Relaxed structures: amorphous SiO2/HfO2 with an oxide layer of 50% La and 50% Tc

Each slab has the added oxide between SiO2 below and HfO2 above. Learned potentials melted, quenched and relaxed it. DFT then relaxed only its middle, for up to 12 steps.

A slab (Hf24La4O116Si24Tc4), relaxed in r2SCAN:
172
Lattice="10.5 0 0 0 10.5 0 0 0 31" pbc="T T F"
O 7.251 0.693 5.333
O 4.544 0.043 5.417
O 0.292 7.362 5.364
O 9.718 9.804 5.449
O 1.915 9.595 5.489
O 3.735 7.748 5.558
O 5.562 2.706 5.807
O 0.119 4.393 5.782
Si 0.486 8.895 5.933
Si 3.477 9.357 5.939
Si 5.759 1.071 5.97
Si 8.717 0.44 6.065
O 9.642 1.796 6.063
O 4.323 5.068 6.063
Si 0.344 5.976 6.26
Si 3.5 6.407 6.52
Si 5.507 4.121 6.679
O 1.92 6.02 6.738
Si 10.071 3.192 6.776
O 6.832 5.11 6.81
O 9.479 6.137 7.19
O 8.721 3.647 7.54
O 8.28 10.356 7.536
O 5.866 0.78 7.566
O 0.529 8.757 7.568
O 3.595 9.379 7.567
Si 8.234 5.179 7.677
O 4.152 6.838 7.947
O 0.654 3.058 7.992
O 6.113 8.684 7.953
O 5.189 3.599 8.187
Si 6.819 10.139 8.22
Si 4.563 8.34 8.371
O 0.574 0.648 8.563
Si 0.458 9.596 8.94
O 7.881 5.725 9.148
Si 0.648 2.089 9.271
O 7.306 3.027 9.471
Si 5.696 3.139 9.634
O 9.599 9.203 9.77
O 6.955 10.363 9.829
O 4.373 8.472 9.95
O 1.662 9.301 9.98
O 9.773 2.214 10.097
O 1.877 2.352 10.273
O 5.308 1.731 10.397
Si 8.437 2.88 10.62
O 5.274 4.245 10.696
Si 8.204 5.794 10.729
Si 6.524 0.844 11.042
O 9.306 6.91 11.057
O 8.733 4.342 11.231
Si 9.394 8.522 11.238
O 6.85 6.161 11.527
Si 4.18 7.922 11.457
O 7.697 1.841 11.633
O 4.134 6.311 11.591
Si 1.624 9.482 11.604
Si 5.438 5.364 11.831
Si 1.976 2.118 11.907
O 8.064 9.021 11.995
O 1.702 0.512 12.092
O 2.886 8.617 12.12
O 0.208 8.87 12.107
O 5.491 8.285 12.256
O 6.109 0.163 12.484
O 3.394 2.505 12.531
O 0.805 3.027 12.595
Si 6.697 9.117 12.877
O 5.658 4.741 13.293
La 5.099 2.422 13.878
Hf 0.418 3.817 14.329
O 9.282 4.96 14.251
O 1.385 8.097 14.356
O 6.834 8.516 14.35
O 8.282 0.09 14.503
O 3.88 7.114 14.794
La 7.439 5.945 14.854
O 1.59 5.426 15.022
O 9.483 2.512 15.233
O 1.641 2.574 15.333
Tc 2.265 7.044 15.292
O 4.024 1.302 15.528
O 9.012 7.89 15.452
O 5.902 3.988 15.766
Tc 8.371 9.466 15.778
Si 2.498 1.475 16.153
O 1.906 10.439 16.239
Tc 8.798 2.724 16.818
O 6.973 9.428 16.805
O 9.634 10.184 16.769
O 7.407 1.766 16.867
O 8.438 4.387 16.853
O 2.226 7.724 16.897
O 3.639 4.782 17.018
Tc 5.255 4.492 17.348
O 6.274 6 17.349
La 4.478 9.698 17.274
O 2.665 1.916 17.707
Hf 0.943 9.479 17.799
O 10.05 2.311 17.948
O 10.305 7.926 18.134
O 5.492 2.994 18.185
O 4.959 8.059 18.756
O 2.7 9.794 18.815
O 4.844 0.471 19.237
O 4.977 5.18 19.326
O 0.423 0.158 19.402
O 7.968 3.061 19.524
O 0.639 5.24 19.471
Hf 6.279 6.732 19.504
Hf 2.719 1.359 19.59
O 8.171 6.031 19.624
O 7.916 0.553 19.686
Hf 10.169 6.913 19.818
Hf 6.225 1.81 20.016
Hf 9.627 1.814 20.016
O 1.188 2.533 20.257
O 4.055 2.632 20.416
O 1.414 7.928 20.539
O 6.566 8.332 20.749
La 4.308 9.176 20.82
O 9.445 8.52 20.965
Hf 8.011 4.477 21.088
Hf 0.896 4.334 21.153
Hf 4.54 4.401 21.173
Hf 0.739 9.603 21.196
Hf 7.868 9.725 21.201
O 9.59 3.228 21.444
O 6.31 3.278 21.406
O 2.524 0.231 21.456
O 6.143 5.805 21.513
O 6.17 0.469 21.625
O 2.719 5.24 21.601
O 9.643 0.511 21.669
O 9.761 5.723 21.667
O 0.916 4.498 23.293
O 4.415 4.496 23.291
O 7.913 4.499 23.294
O 0.917 9.749 23.29
O 4.414 9.745 23.291
O 7.913 9.748 23.288
O 0.916 1.775 23.485
O 4.415 1.772 23.486
O 7.914 1.775 23.485
O 0.914 7.024 23.484
O 4.415 7.021 23.485
O 7.914 7.023 23.485
Hf 2.664 0.658 23.777
Hf 6.164 0.658 23.776
Hf 9.665 0.661 23.772
Hf 2.663 5.907 23.774
Hf 6.163 5.907 23.776
Hf 9.664 5.909 23.777
Hf 0.916 3.244 24.877
Hf 4.415 3.243 24.874
Hf 7.915 3.243 24.876
Hf 0.916 8.494 24.872
Hf 4.415 8.491 24.875
Hf 7.915 8.494 24.872
O 2.665 4.535 25.247
O 6.162 4.534 25.248
O 9.664 4.537 25.249
O 2.664 9.784 25.248
O 6.165 9.785 25.247
O 9.664 9.787 25.242
O 2.665 2.094 25.303
O 6.165 2.094 25.302
O 9.665 2.096 25.3
O 2.664 7.343 25.299
O 6.165 7.344 25.301
O 9.665 7.347 25.3

A slab (Hf24La4O116Si24Tc4), relaxed in r2SCAN:
172
Lattice="10.5 0 0 0 10.5 0 0 0 31" pbc="T T F"
O 6.674 5.241 5.284
O 9.338 4.465 5.424
O 5.724 2.921 5.528
O 8.583 6.984 5.513
O 5.652 0.36 5.657
O 3.814 4.537 5.739
O 0.932 2.723 5.8
O 0.122 8.522 5.755
O 7.84 9.416 5.752
Si 8.158 5.497 5.913
O 5.369 8.294 5.904
O 1.144 0.239 5.998
Si 5.435 4.437 5.982
O 3.397 1.702 6.091
O 3.029 6.829 6.12
Si 9.041 8.372 6.169
Si 5.002 1.686 6.274
Si 6.322 9.556 6.318
Si 0.051 3.935 6.378
Si 1.845 1.586 6.501
O 1.177 5.092 6.6
O 2.973 9.179 6.645
Si 1.333 9.261 6.602
Si 2.759 5.348 6.701
Si 4.019 7.942 6.736
O 5.596 4.886 7.545
O 8.157 5.403 7.541
O 5.412 1.902 7.819
O 9.838 3.473 7.773
O 8.956 8.503 7.791
O 6.14 9.698 7.935
O 1.737 1.59 8.12
O 4.577 7.365 8.172
O 0.969 8.95 8.159
O 3.217 5.222 8.284
Si 8.679 4.283 8.591
Si 4.744 5.787 8.598
Si 9.995 9.21 8.804
O 9.903 0.354 8.853
O 7.448 3.324 9.049
Si 6.204 2.303 9.156
Si 0.798 1.161 9.356
Si 5.839 10.007 9.51
O 4.256 10.334 9.661
O 6.651 0.895 9.854
O 5.016 3.034 9.97
O 8.933 5.084 9.969
O 0.459 2.536 10.12
O 0.971 5.245 10.181
O 5.06 5.757 10.152
O 9.838 8.579 10.243
O 1.785 0.382 10.39
O 6.216 8.851 10.613
Si 3.311 0.176 10.943
Si 1.167 3.761 10.889
Si 10.073 5.384 11.057
Si 4.207 3.023 11.348
O 2.701 3.615 11.275
O 3.962 1.478 11.755
Si 5.086 5.727 11.761
Si 9.675 8.279 11.822
O 9.767 6.654 11.942
O 0.011 4.115 12.028
O 3.323 9.486 11.984
O 6.485 6.547 12.137
Si 6.639 8.258 12.086
O 5.051 4.132 12.245
O 8.19 8.656 12.289
O 3.993 6.469 12.677
O 0.327 8.909 12.699
La 2.318 8.148 13.286
O 5.905 8.638 13.455
O 1.165 5.88 13.898
La 5.564 6.759 14.726
O 1.448 3.316 15.08
Tc 1.82 4.963 15.183
O 3.516 5.208 15.151
O 2.892 0.598 15.401
O 9.059 9.066 15.387
O 4.054 8.563 15.523
O 7.086 0.585 15.767
O 1.551 8.803 15.789
Tc 3.017 9.709 16.337
Tc 7.8 9.628 16.352
O 6.577 8.46 16.47
O 0.131 0.977 16.609
O 5.724 5.43 16.617
O 1.184 5.626 16.651
O 10.102 3.57 17.241
La 5.814 2.059 17.467
La 0.278 7.675 17.623
O 4.257 10.373 17.576
Tc 0.357 2.176 17.747
O 8.659 6.991 17.713
O 8.458 10.093 17.922
O 7.514 3.225 18.05
Si 4.989 5.371 18.027
O 2.05 9.592 18.025
O 2.03 2.471 18.072
O 4.459 3.792 18.321
O 3.733 6.371 18.252
O 6.153 5.646 19.239
O 10.018 1.761 19.352
O 1.037 6.376 19.51
Hf 8.025 6.75 19.504
O 4.656 1.454 19.594
Hf 3.382 10.16 19.564
O 7.062 8.579 19.681
O 7.352 1.29 19.84
Hf 8.25 3.202 19.831
O 9.638 8.417 19.765
O 4.444 8.465 19.753
O 9.138 5.02 19.856
Hf 3.283 3.065 19.975
Hf 3.015 6.91 20.109
Hf 8.335 10.032 20.108
O 2.184 1.149 20.434
O 3.702 4.983 20.463
O 2.056 8.854 20.462
O 1.438 3.514 20.807
O 6.733 3.432 21.1
Hf 0.313 5.217 21.155
Hf 5.815 1.388 21.315
Hf 0.506 1.694 21.337
Hf 5.575 5.142 21.28
Hf 5.758 8.467 21.304
O 6.855 6.683 21.428
Hf 0.422 8.254 21.352
O 9.913 10.346 21.559
O 4.324 2.952 21.735
O 9.566 3.126 21.693
O 7.03 10.145 21.679
O 4.442 10.286 21.654
O 1.652 6.635 21.807
O 9.547 6.755 21.785
O 4.36 6.909 21.785
O 0.273 1.492 23.404
O 5.522 1.484 23.4
O 0.267 5.001 23.401
O 5.516 4.987 23.395
O 0.275 8.506 23.412
O 5.523 8.482 23.403
O 2.992 1.49 23.597
O 8.242 1.491 23.6
O 2.987 4.99 23.588
O 8.239 4.996 23.595
O 2.993 8.493 23.6
O 8.245 8.495 23.607
Hf 4.103 3.241 23.877
Hf 9.352 3.245 23.881
Hf 4.107 6.739 23.878
Hf 9.357 6.745 23.891
Hf 4.108 10.24 23.883
Hf 9.361 10.245 23.895
Hf 1.519 1.494 24.989
Hf 6.768 1.488 24.988
Hf 1.519 4.993 24.985
Hf 6.765 4.989 24.983
Hf 1.525 8.495 24.995
Hf 6.77 8.488 24.991
O 2.662 3.244 25.407
O 5.467 3.24 25.354
O 7.91 3.241 25.406
O 0.219 3.252 25.355
O 0.226 6.749 25.365
O 2.669 6.739 25.406
O 5.472 6.732 25.357
O 7.914 6.738 25.416
O 2.668 10.245 25.412
O 5.473 10.236 25.361
O 7.914 10.241 25.418
O 0.224 10.253 25.375

A slab (Hf24La4O116Si24Tc4), relaxed in r2SCAN:
172
Lattice="10.5 0 0 0 10.5 0 0 0 31" pbc="T T F"
O 9.456 5.36 5.364
O 6.75 5.894 5.385
O 4.896 7.964 5.359
O 4.37 0.25 5.66
O 1.628 4.806 5.746
O 0.571 7.324 5.66
O 4.18 5.397 5.818
O 2.514 9.02 5.761
Si 5.356 6.507 5.979
O 6.089 2.103 6.127
O 3.513 2.834 6.105
Si 0.357 5.767 6.099
Si 4.083 9.208 6.084
O 0.042 10.028 6.114
Si 8.049 5.33 6.191
Si 1.043 8.726 6.32
Si 3.06 4.377 6.419
Si 4.574 1.642 6.478
O 7.927 3.803 6.699
O 8.487 1.21 6.896
Si 7.349 2.369 7.107
Si 9.803 0.37 7.318
O 8.207 6.273 7.511
O 5.62 6.753 7.561
O 0.142 5.611 7.72
O 4.476 9.098 7.665
O 1.114 8.47 7.913
O 0.369 1.413 8.023
O 2.906 4.525 8.042
O 4.504 1.344 8.083
O 9.441 9.755 8.447
Si 4.758 7.742 8.499
O 6.78 2.412 8.643
Si 9.351 6.058 8.625
O 3.315 7.041 8.665
Si 0.017 8.71 9.07
Si 5.567 1.53 9.294
Si 3.078 5.571 9.266
O 9.659 7.414 9.428
Si 0.49 1.672 9.616
O 9.005 4.998 9.79
O 0.329 3.231 9.898
O 6.2 0.278 9.989
O 4.457 5.071 10.037
O 5.287 8.128 9.976
O 1.942 1.083 10.208
O 1.009 8.984 10.312
O 9.911 0.857 10.414
O 1.966 5.648 10.441
O 4.872 2.439 10.514
Si 9.661 3.928 10.841
Si 1.87 10.132 10.958
Si 4.476 3.874 11.084
O 3.464 9.847 11.234
La 7.985 0.658 11.44
Si 4.692 8.685 11.387
O 8.52 3.069 11.548
O 2.962 3.661 11.727
Si 1.763 4.927 11.902
O 0.198 4.531 11.992
O 9.237 9.338 12.174
O 7.861 5.954 12.285
O 4.057 7.537 12.272
O 5.894 9.41 12.254
O 5.506 4.201 12.361
O 1.216 10.438 12.453
La 3.035 1.495 12.966
Si 10.499 9.367 13.12
Tc 6.796 5.146 13.261
O 2.217 5.472 13.316
O 5.052 1.021 13.547
O 0.867 8.097 13.491
Si 5.843 10.131 13.724
O 7.393 0.068 14.059
O 5.96 6.346 14.161
La 2.869 7.43 14.21
O 7.655 4.288 14.46
O 9.97 10.103 14.531
O 2.814 10.35 14.746
O 5.266 9.091 14.803
O 1.878 2.737 14.85
Si 8.48 9.934 15.131
O 8.001 8.438 15.49
O 3.324 4.82 15.974
Hf 6.146 7.787 16.061
Tc 1.96 3.778 16.195
O 0.516 4.659 16.379
O 1.639 8.476 16.391
Tc 2.198 10.1 16.371
O 8.349 0.419 16.452
O 4.185 7.258 16.516
O 0.99 0.741 16.648
O 6.355 5.798 16.848
La 8.385 4.833 17.272
O 3.42 10.327 17.523
Si 8.418 1.512 17.59
O 9.71 2.516 17.595
O 2.409 2.897 17.609
O 7.179 2.588 17.724
Hf 4.351 5.763 17.734
O 6.418 8.664 17.779
O 10 6.777 18.226
O 0.083 9.417 18.239
O 2.7 5.403 18.879
O 8.525 0.888 19.145
O 4.959 4.04 19.129
O 7.778 6.076 19.141
Tc 10.385 8.105 19.247
O 5.015 6.746 19.355
O 1.566 1.273 19.478
O 4.863 1.574 19.535
Hf 6.705 7.826 19.484
Hf 10.32 2.387 19.585
Hf 3.116 2.85 19.739
Hf 6.559 2.754 19.731
O 8.673 3.66 19.836
O 1.48 7.659 19.79
O 8.637 8.498 19.849
O 1.068 3.785 20.076
Hf 1.735 5.667 20.696
O 3.378 9.497 20.709
O 6.546 9.475 20.708
Hf 8.314 5.346 20.924
Hf 4.901 5.42 20.926
O 10.456 9.423 20.941
Hf 8.519 10.354 20.932
Hf 4.925 0.159 20.952
Hf 1.709 10.458 20.966
O 10.189 6.271 21.146
O 3.311 4.156 21.2
O 6.559 4.166 21.156
O 6.843 1.422 21.317
O 10.031 1.414 21.343
O 3.19 1.495 21.43
O 6.73 6.709 21.41
O 3.309 6.673 21.464
O 1.481 0.263 23.028
O 4.991 0.264 23.03
O 8.482 0.262 23.033
O 1.481 5.514 23.029
O 4.988 5.515 23.031
O 8.482 5.511 23.032
O 1.48 2.787 23.221
O 4.983 2.789 23.223
O 8.48 2.787 23.229
O 1.483 8.038 23.221
O 4.985 8.039 23.224
O 8.483 8.037 23.226
Hf 3.233 1.675 23.512
Hf 6.731 1.671 23.518
Hf 10.23 1.672 23.515
Hf 3.233 6.924 23.512
Hf 6.734 6.922 23.516
Hf 10.232 6.923 23.514
Hf 1.482 4.258 24.61
Hf 4.983 4.258 24.613
Hf 8.481 4.258 24.616
Hf 1.484 9.508 24.611
Hf 4.986 9.508 24.613
Hf 8.484 9.507 24.615
O 3.234 0.301 24.981
O 6.733 0.298 24.991
O 10.233 0.3 24.988
O 3.23 3.11 25.036
O 6.729 3.108 25.043
O 10.233 3.11 25.04
O 6.732 5.548 24.989
O 3.231 5.551 24.982
O 10.231 5.55 24.987
O 3.233 8.361 25.038
O 6.734 8.357 25.042
O 10.236 8.36 25.038

A slab (Hf24La4O116Si24Tc4), relaxed in r2SCAN:
172
Lattice="10.5 0 0 0 10.5 0 0 0 31" pbc="T T F"
O 3.771 7.743 5.218
O 9.585 5.311 5.322
O 9.465 2.635 5.444
O 9.933 0.17 5.496
O 1.26 6.575 5.495
O 5.697 9.625 5.499
O 1.648 9.165 5.596
O 7.476 1.032 5.859
Si 2.315 7.725 5.914
O 9.752 8.157 5.875
O 6.062 6.858 5.989
Si 5.131 8.196 6.005
Si 10.224 6.617 6.06
Si 9.016 1.282 6.212
O 4.958 1.707 6.195
Si 9.757 3.975 6.25
Si 0.182 9.459 6.212
Si 6.038 0.501 6.322
O 5.662 4.224 6.564
O 0.708 3.971 6.967
Si 4.71 3.021 7.133
O 3.136 3.356 7.161
Si 5.891 5.716 7.163
O 8.655 4.036 7.438
O 2.402 7.455 7.524
O 9.818 6.382 7.631
O 4.741 8.423 7.576
O 9.345 1.273 7.833
O 0.458 9.829 7.788
O 6.136 0.165 7.881
Si 1.774 3.389 8.032
O 4.539 5.926 8.055
O 7.151 5.95 8.152
Si 8.667 5.42 8.272
Si 3.788 7.325 8.331
O 1.317 1.88 8.463
Si 0.189 0.711 8.622
O 5.104 2.772 8.678
O 1.941 4.34 9.302
Si 6.025 10.434 9.478
O 9.149 5.002 9.784
O 3.498 7.747 9.842
O 4.494 10.12 9.877
O 6.94 9.174 9.991
O 10.346 0.455 10.165
Si 5.405 2.611 10.24
O 6.394 1.317 10.288
O 8.853 7.401 10.316
Si 2.073 4.878 10.809
O 6.19 6.662 10.782
Si 7.341 7.853 10.834
Si 3.726 9.044 10.804
O 5.864 4.042 10.887
Si 9.678 6.069 10.882
O 4.011 2.236 10.992
O 3.597 5.445 11.015
O 0.825 5.935 11.011
O 2.284 9.685 11.218
Si 5.22 5.468 11.385
Si 9.864 0.94 11.617
O 1.924 3.607 11.848
O 8.818 1.977 11.953
O 4.51 8.632 12.139
Si 3.101 2.555 12.272
O 9.133 5.984 12.421
O 7.652 8.199 12.406
O 0.251 0.115 12.662
Si 1.843 10.228 12.686
O 2.576 1.184 12.927
O 5.188 5.648 13.014
Si 8.592 7.234 13.328
O 4.06 3.329 13.359
O 9.982 8.082 13.768
O 2.122 9.12 13.815
O 6.822 3.756 14.138
La 4.175 7.72 14.141
Tc 5.254 4.138 14.506
O 7.775 6.818 14.619
O 1.883 2.908 15.171
O 1.95 6.982 15.22
Tc 0.609 8.076 15.241
O 5.134 5.58 15.512
O 4.832 3.052 15.794
O 0.874 9.508 16.071
O 9.967 7.287 16.24
O 5.02 8.247 16.259
Tc 1.536 3.271 16.759
O 10.422 3.96 16.765
La 7.333 7.079 16.762
O 7.823 9.801 16.754
O 7.267 4.488 17.149
O 2.721 4.357 17.34
O 6.177 1.566 17.512
O 1.705 1.834 17.717
Tc 7.231 0.315 18.012
O 8.761 1.405 18.117
La 5.299 4.027 18.064
Hf 4.287 8.354 18.087
Hf 8.889 4.154 18.241
O 2.708 7.201 18.373
O 5.676 6.628 18.483
O 8.901 6.092 18.571
O 6.021 9.625 18.573
O 3.38 10.107 18.566
O 10.319 3.253 19.443
Hf 2.598 1.029 19.553
O 7.714 3.272 19.7
O 3.86 2.62 19.751
O 7.715 0.282 19.908
O 7.651 8.171 20.071
O 0.554 8.457 20.078
O 0.653 0.777 20.175
Hf 9.292 1.583 20.175
Hf 2.252 7.002 20.276
Hf 9.427 7.121 20.303
O 4.323 7.919 20.272
O 0.529 5.948 20.367
Hf 6.163 6.794 20.446
O 5.653 4.849 20.654
O 2.966 5.248 21.032
O 8.03 5.807 21.204
O 2.7 10.485 21.312
La 0.759 4.016 21.426
Hf 4.104 3.645 21.526
Hf 7.424 3.93 21.587
Hf 7.599 9.535 21.649
Hf 0.665 9.656 21.644
O 5.826 10.439 21.732
O 9.338 0.13 21.786
Hf 4.263 9.312 21.765
O 9.147 2.815 21.953
O 2.469 2.661 22.146
O 2.317 8.071 22.104
O 9.418 8.091 22.129
O 5.861 2.797 22.176
O 5.968 7.887 22.177
O 0.617 3.945 23.782
O 4.122 3.944 23.776
O 7.621 3.945 23.779
O 0.622 9.195 23.792
O 4.123 9.196 23.792
O 7.625 9.198 23.794
O 0.621 1.418 23.98
O 4.121 1.416 23.979
O 7.621 1.417 23.986
O 0.623 6.67 23.98
O 4.123 6.67 23.975
O 7.622 6.672 23.981
Hf 2.371 2.534 24.262
Hf 5.871 2.532 24.264
Hf 9.37 2.535 24.268
Hf 2.373 7.787 24.273
Hf 5.872 7.787 24.272
Hf 9.373 7.788 24.274
Hf 0.621 5.198 25.366
Hf 4.121 5.197 25.361
Hf 7.62 5.196 25.364
Hf 7.621 10.449 25.379
Hf 0.621 10.452 25.375
Hf 4.121 10.451 25.376
O 2.372 3.905 25.732
O 5.87 3.903 25.733
O 9.368 3.905 25.739
O 2.371 9.157 25.746
O 5.873 9.155 25.748
O 9.374 9.157 25.749
O 2.371 1.101 25.797
O 5.868 1.098 25.8
O 9.372 1.1 25.801
O 2.373 6.345 25.794
O 5.869 6.344 25.793
O 9.371 6.345 25.794

A slab (Hf24La4O116Si24Tc4), relaxed in r2SCAN:
172
Lattice="10.5 0 0 0 10.5 0 0 0 31" pbc="T T F"
O 0.125 0.099 5.214
O 0.422 7.996 5.271
O 2.744 9.601 5.421
O 8.546 9.056 5.517
O 8.246 1.367 5.638
Si 1.164 9.407 5.679
O 7.656 3.997 5.822
O 8.871 6.288 5.781
Si 9.131 0.048 5.92
Si 9.46 7.758 6.001
O 4.395 0.877 6.37
O 6.388 6.367 6.358
O 4.925 8.612 6.435
Si 7.792 2.586 6.628
Si 7.702 5.45 6.557
Si 3.871 9.848 6.605
O 3.899 6.18 7.078
Si 5.206 7.167 7.118
O 3.931 3.467 7.182
O 6.352 2.299 7.281
O 1.158 9.436 7.291
Si 4.771 2.083 7.414
O 9.624 7.905 7.637
O 9.299 10.493 7.55
O 8.867 2.793 7.839
Si 3.706 4.853 8.014
Si 10.282 9.322 8.097
O 7.91 5.144 8.162
O 3.472 9.816 8.193
O 2.251 5.004 8.712
O 5.641 7.363 8.684
O 4.45 1.598 8.927
Si 8.786 3.986 8.95
O 10.18 4.718 9.203
O 4.746 4.999 9.264
Si 3.768 0.252 9.474
O 0.101 9.341 9.674
Si 1.164 4.511 9.798
O 1.28 2.885 9.977
Si 5.385 6.33 9.958
O 8.121 3.317 10.221
O 2.522 0.667 10.422
O 4.772 9.964 10.411
O 4.492 7.323 10.889
Si 1.493 1.732 11.05
O 6.435 5.723 11.056
O 1.232 5.227 11.222
Si 0.065 9.709 11.245
O 0.176 0.842 11.422
Si 4.922 8.77 11.468
O 7.702 1.038 11.645
Si 7.911 2.673 11.669
O 6.508 8.91 11.794
O 9.096 9.319 11.798
O 1.303 9.079 12.097
Si 7.645 9.965 12.24
O 6.594 3.357 12.281
O 1.887 2.465 12.471
Si 6.225 4.941 12.506
O 9.189 3.064 12.619
O 3.956 8.98 12.725
O 4.636 4.854 12.904
La 0.385 4.784 13.165
Si 2.457 9.232 13.283
O 7.08 5.574 13.706
O 2.575 0.3 13.77
O 7.614 10.186 13.816
Si 2.385 1.879 13.946
La 9.141 1.237 14.159
Si 3.845 4.452 14.264
O 2.353 5.097 14.285
O 3.652 2.8 14.373
O 10.302 9.627 14.377
O 10.206 6.748 14.469
O 2.175 8.224 14.485
O 1.13 2.1 14.982
Tc 9.973 8.239 15.327
O 4.562 5.159 15.549
O 7.44 2.532 15.551
O 8.34 8.219 15.822
O 5.181 8.15 15.948
La 6.73 6.148 15.96
O 4.979 0.454 16.143
O 0.429 4.486 16.235
La 2.725 6.767 16.169
O 9.397 1.062 16.429
O 0.431 8.306 16.718
Tc 4.721 9.512 16.949
Hf 0.619 2.016 16.985
O 3.05 9.292 17.093
Tc 7.838 2.193 17.182
O 8.865 5.657 17.406
O 9.379 3.039 17.735
O 7.21 0.692 17.759
Tc 10.384 5 17.84
O 1.296 0.54 17.997
O 6.828 3.356 17.99
O 6.084 6.606 18.057
O 0.911 6.399 18.185
O 1.288 3.449 18.27
O 3.466 6.746 18.436
O 5.42 9.578 18.555
Si 4.913 6.383 19.091
O 10.143 4.579 19.572
O 4.887 4.818 19.669
O 7.928 8.98 19.846
Hf 1.638 0.067 19.886
O 5.454 1.754 19.909
O 2.849 8.871 19.91
Hf 6.831 0.12 19.979
O 2.768 1.822 20.014
O 7.965 1.868 19.975
O 7.677 5.11 20.044
Hf 1.6 7.2 20.123
Hf 6.534 3.532 20.246
O 2.197 5.22 20.333
Hf 1.326 3.337 20.385
O 0.362 9.074 20.428
O 0.278 1.431 20.53
O 4.903 7.073 20.638
O 10.344 6.781 21.023
Hf 9.078 8.57 21.35
Hf 9.03 5.27 21.43
O 5.377 10.258 21.41
Hf 4.144 1.695 21.457
Hf 3.864 5.129 21.485
Hf 4.041 8.774 21.52
Hf 9.17 1.907 21.579
O 5.166 3.527 21.782
O 10.371 3.615 21.784
O 8.208 0.023 21.902
O 2.775 10.495 21.926
O 2.7 3.412 21.986
O 7.822 3.458 22
O 7.995 6.989 22.046
O 2.697 7.091 21.953
O 3.877 1.739 23.623
O 9.129 1.74 23.634
O 3.877 5.246 23.628
O 9.128 5.243 23.636
O 3.877 8.739 23.625
O 9.13 8.737 23.635
O 1.35 1.739 23.821
O 6.602 1.74 23.824
O 1.348 5.243 23.815
O 6.603 5.241 23.825
O 1.347 8.736 23.821
O 6.601 8.741 23.827
Hf 2.466 3.492 24.103
Hf 7.719 3.49 24.115
Hf 2.468 6.99 24.107
Hf 7.719 6.992 24.119
Hf 2.465 10.488 24.105
Hf 7.717 10.491 24.117
Hf 5.128 1.739 25.209
Hf 10.385 1.738 25.216
Hf 5.131 5.24 25.212
Hf 10.385 5.239 25.216
Hf 5.127 8.74 25.213
Hf 10.383 8.738 25.219
O 1.032 3.492 25.632
O 3.834 3.491 25.577
O 6.276 3.49 25.636
O 9.089 3.49 25.59
O 1.031 6.985 25.639
O 3.833 6.999 25.586
O 6.275 6.989 25.64
O 9.087 6.996 25.595
O 1.032 10.487 25.638
O 3.834 10.492 25.578
O 6.276 10.491 25.641
O 9.09 10.492 25.588
